Relaxed structures: Eu2BiSb2

A uniaxial stress strained Eu2BiSb2 along [010]. Positive strain is tensile. Indices refer to the conventional cell of the ordered crystal (Immm). The atoms and the rest of the lattice relaxed, so that the only stress is the imposed one.

Eu2BiSb2 (Immm), -1% uniaxial strain along [010], spin-polarized, relaxed in PBEsol (VASP):
{"group": "Immm", "cell": {"a": 4.428, "b": 7.603, "c": 8.774}, "sites": [["Bi", "2b", 0, 0.5, 0.5], ["Eu", "4i", 0, 0, 0.279], ["Sb", "4g", 0, 0.3001, 0]]}

Eu2BiSb2 (Immm), +1% uniaxial strain along [010], spin-polarized, relaxed in PBEsol (VASP):
{"group": "Immm", "cell": {"a": 4.379, "b": 7.756, "c": 8.78}, "sites": [["Bi", "2b", 0, 0.5, 0.5], ["Eu", "4i", 0, 0, 0.279], ["Sb", "4g", 0, 0.2997, 0]]}

Eu2BiSb2 (Immm), +2% uniaxial strain along [010], spin-polarized, relaxed in PBEsol (VASP):
{"group": "Immm", "cell": {"a": 4.356, "b": 7.833, "c": 8.78}, "sites": [["Bi", "2b", 0, 0.5, 0.5], ["Eu", "4i", 0, 0, 0.2792], ["Sb", "4g", 0, 0.2992, 0]]}

Eu2BiSb2 (Immm), +2% uniaxial strain along [010], other dimensions held, spin-polarized, relaxed in PBEsol (VASP):
{"group": "Immm", "cell": {"a": 4.404, "b": 7.833, "c": 8.78}, "sites": [["Bi", "2b", 0, 0.5, 0.5], ["Eu", "4i", 0, 0, 0.2793], ["Sb", "4g", 0, 0.2992, 0]]}
